Relaxed surfaces of Hf2Si (Pnma)

Miller indices refer to the conventional cell with roughly a = 7.0 Å, b = 3.6 Å, c = 8.6 Å. A slab's termination, or an adsorbate's site, needn't be the most stable one. Unless it was free, the lattice is the bulk crystal's, which may come from another functional.

A (112) slab (32 Hf and 16 Si atoms), relaxed in r2SCAN:
48
Lattice="8.0272 0 0 3.6367 10.788 0 0 0 24.2912" pbc="T T F"
Si 4.574 2.264 7.465
Hf 6.246 4.326 7.474
Si 3.639 10.507 7.672
Hf 3.202 7.847 8.026
Hf 5.871 9.104 8.129
Hf 2.006 1.606 8.19
Hf 8.299 6.887 8.398
Hf 8.743 10.261 8.464
Si 8.651 4.033 8.727
Hf 3.388 4.675 8.73
Si 5.586 6.526 8.713
Hf 7.014 1.839 8.833
Si 2.916 0.015 10.128
Hf 4.437 2.244 10.178
Si 9.731 8.392 10.234
Hf 3.861 10.269 10.534
Hf 6.52 4.726 10.695
Hf 9.433 5.738 10.783
Hf 4.04 7.099 10.824
Hf 6.983 8.132 10.961
Hf 1.534 2.607 11.151
Si 3.843 4.521 11.448
Si 6.884 1.968 11.529
Hf 8.963 10.593 11.513
Hf 2.7 0.195 12.778
Si 7.821 6.267 12.843
Si 4.78 8.82 12.763
Hf 10.13 8.181 13.14
Hf 4.681 2.656 13.33
Hf 7.624 3.689 13.467
Hf 2.231 5.05 13.508
Hf 5.144 6.062 13.597
Hf 7.803 0.519 13.757
Si 1.932 2.396 14.057
Hf 7.227 8.544 14.113
Si 8.748 10.773 14.164
Hf 4.65 8.949 15.459
Si 6.078 4.262 15.578
Hf 8.276 6.113 15.561
Si 3.013 6.755 15.564
Hf 2.921 0.527 15.828
Hf 3.365 3.901 15.893
Hf 9.658 9.183 16.101
Hf 5.793 1.684 16.162
Hf 8.462 2.941 16.265
Si 8.025 0.281 16.619
Hf 5.418 6.462 16.817
Si 7.09 8.524 16.826

A (013) slab (40 Hf and 20 Si atoms), relaxed in r2SCAN:
60
Lattice="7.0598 0 0 0 14.2333 0 0 0 25.2015" pbc="T T F"
Si 1.857 0.627 7.701
Si 1.672 7.744 7.701
Hf 3.09 5.333 7.825
Hf 0.439 12.45 7.825
Hf 0.936 3.162 7.862
Hf 2.594 10.279 7.862
Hf 6.063 1.016 8.095
Hf 4.527 8.132 8.095
Si 5.411 3.675 8.372
Si 5.179 10.791 8.372
Hf 6.865 6.069 8.86
Hf 3.725 13.186 8.86
Hf 3.274 2.19 9.771
Hf 0.255 9.306 9.771
Si 1.751 4.605 10.017
Si 1.779 11.722 10.017
Hf 0.981 0.09 10.179
Hf 2.549 7.207 10.179
Hf 4.48 5.039 10.476
Hf 6.11 12.156 10.476
Si 5.324 0.506 10.622
Si 5.265 7.623 10.622
Hf 6.791 2.995 10.889
Hf 3.799 10.112 10.889
Hf 0.255 6.226 12.062
Hf 3.274 13.343 12.062
Si 1.777 1.649 12.218
Si 1.753 8.766 12.218
Hf 2.559 4.173 12.522
Hf 0.971 11.29 12.522
Hf 4.501 1.98 12.679
Hf 6.088 9.097 12.679
Si 5.283 4.504 12.983
Si 5.307 11.62 12.983
Hf 3.785 7.043 13.14
Hf 6.804 14.16 13.14
Hf 0.269 3.158 14.313
Hf 3.261 10.275 14.313
Si 1.736 5.647 14.58
Si 1.794 12.763 14.58
Hf 2.58 1.114 14.725
Hf 0.95 8.23 14.725
Hf 6.078 6.063 15.023
Hf 4.511 13.18 15.023
Si 5.308 1.548 15.185
Si 5.281 8.664 15.185
Hf 3.785 3.963 15.431
Hf 6.804 11.08 15.431
Hf 0.195 0.083 16.341
Hf 3.335 7.2 16.341
Si 1.649 2.478 16.83
Si 1.881 9.595 16.83
Hf 0.997 5.137 17.106
Hf 2.533 12.254 17.106
Hf 6.124 2.991 17.339
Hf 4.466 10.108 17.339
Hf 3.969 0.82 17.376
Hf 6.62 7.936 17.376
Si 5.202 5.526 17.501
Si 5.387 12.642 17.501

A (111) slab (32 Hf and 16 Si atoms), relaxed in r2SCAN:
48
Lattice="8.0272 0 0 1.8183 9.0836 0 0 0 27.2085" pbc="T T F"
Si 6.69 1.613 7.815
Si 7.913 6.274 7.885
Hf 1.722 8.272 7.931
Hf 6.94 8.69 8.347
Hf 2.256 5.174 8.62
Hf 5.147 6.251 8.738
Hf 7.656 3.79 8.929
Hf 2.515 0.375 9.378
Hf 4.745 2.934 9.454
Si 2.089 2.947 10.052
Si 2.901 7.298 10.116
Hf 7.721 0.958 10.442
Hf 8.222 6.92 10.674
Si 4.992 0.474 10.876
Si 6.097 4.979 10.903
Hf 5.285 7.488 11.489
Hf 3.355 4.982 11.648
Hf 8.443 3.915 11.86
Hf 5.82 2.635 12.213
Hf 2.878 1.633 12.412
Hf 2.674 8.203 12.629
Si 8.241 1.637 13.212
Si 9.14 6.128 13.185
Hf 7.767 8.78 13.455
Hf 6.469 5.659 13.754
Si 4.177 3.718 13.996
Si 5.096 8.31 14.023
Hf 3.535 6.235 14.579
Hf 1.512 3.722 14.797
Hf 6.598 2.72 14.996
Hf 3.975 1.44 15.349
Hf 1.035 0.373 15.56
Hf 8.951 6.951 15.719
Si 6.321 0.376 16.306
Si 7.426 4.881 16.333
Hf 6.014 7.519 16.534
Hf 4.697 4.397 16.766
Si 3.308 7.14 17.092
Si 2.302 2.408 17.157
Hf 7.673 2.421 17.755
Hf 1.876 4.98 17.83
Hf 4.761 1.565 18.28
Hf 9.089 8.187 18.471
Hf 2.134 0.181 18.588
Hf 7.296 5.748 18.861
Hf 4.486 6.167 19.278
Si 6.323 8.165 19.324
Si 5.728 3.742 19.394

A (012) slab (32 Hf and 16 Si atoms), relaxed in r2SCAN:
48
Lattice="7.0598 0 0 0 11.3845 0 0 0 25.5751" pbc="T T F"
Hf 1.006 10.518 7.551
Si 1.799 7.964 7.747
Si 5.516 11.094 7.895
Hf 6.785 2.169 7.997
Hf 6.058 8.433 8.067
Hf 0.364 5.591 8.315
Hf 2.476 3.581 8.738
Si 1.762 1.031 9.219
Si 5.161 4.095 9.17
Hf 3.743 6.627 9.212
Hf 4.44 1.448 9.565
Hf 3.277 9.905 9.587
Hf 0.952 7.977 10.302
Hf 6.808 10.982 10.466
Si 1.753 5.404 10.621
Si 5.337 8.476 10.672
Hf 0.249 2.978 10.923
Hf 6.072 5.899 11.014
Hf 2.56 1.04 11.764
Hf 3.782 3.989 11.819
Si 1.773 9.89 12.012
Si 5.284 1.475 12.133
Hf 3.265 7.38 12.321
Hf 4.496 10.333 12.399
Hf 0.966 5.462 13.177
Hf 6.795 8.415 13.254
Si 1.754 2.935 13.442
Si 5.303 5.905 13.563
Hf 0.252 0.421 13.756
Hf 6.089 3.371 13.811
Hf 2.542 9.896 14.561
Hf 3.779 1.432 14.652
Si 1.807 7.319 14.903
Si 5.283 10.391 14.954
Hf 3.278 4.812 15.109
Hf 4.482 7.818 15.273
Hf 0.91 2.962 16.01
Hf 6.806 5.89 15.988
Si 1.631 0.315 16.405
Si 5.291 3.38 16.356
Hf 0.214 9.168 16.364
Hf 6.006 0.829 16.837
Hf 3.893 10.204 17.26
Hf 2.528 7.361 17.508
Hf 3.255 2.241 17.578
Si 1.987 4.701 17.681
Si 5.329 7.83 17.828
Hf 4.536 5.277 18.024

A (110) slab (32 Hf and 16 Si atoms), relaxed in r2SCAN:
48
Lattice="8.0272 0 0 0 8.4393 0 0 0 28.176" pbc="T T F"
Hf 6.699 2.736 7.89
Hf 7.228 7.997 7.891
Si 4.06 3.197 8.187
Si 7.699 5.353 8.253
Hf 4.53 0.574 8.497
Hf 5.149 5.634 9.087
Hf 2.113 4.681 9.23
Hf 1.498 1.423 9.329
Si 2.891 7.222 9.801
Si 6.899 1.09 9.986
Hf 7.635 3.657 10.389
Hf 0.188 7.035 10.611
Hf 4.737 2.794 10.889
Hf 5.265 7.887 11.197
Si 2.061 3.134 11.512
Si 6.005 5.369 11.642
Hf 2.689 0.556 11.904
Hf 3.301 5.613 12.223
Hf 7.819 1.41 12.565
Hf 0.408 4.763 12.894
Si 1.067 7.314 13.22
Si 5.116 1.13 13.254
Hf 5.835 3.655 13.68
Hf 6.415 7.053 13.996
Hf 2.899 2.834 14.18
Hf 3.478 7.874 14.496
Si 4.198 5.349 14.922
Si 0.219 3.094 14.956
Hf 0.878 0.543 15.282
Hf 1.495 5.629 15.611
Hf 6.012 1.393 15.953
Hf 6.625 4.775 16.272
Si 3.308 1.149 16.534
Si 7.253 7.354 16.664
Hf 4.049 3.667 16.979
Hf 4.576 7.014 17.287
Hf 1.099 2.816 17.565
Hf 1.678 7.877 17.787
Si 2.414 5.31 18.19
Si 6.422 3.002 18.375
Hf 7.815 5.642 18.847
Hf 7.201 0.461 18.946
Hf 4.164 1.414 19.089
Hf 4.783 4.794 19.679
Si 1.615 1.133 19.923
Si 5.254 7.417 19.989
Hf 2.085 3.777 20.285
Hf 2.614 6.955 20.286
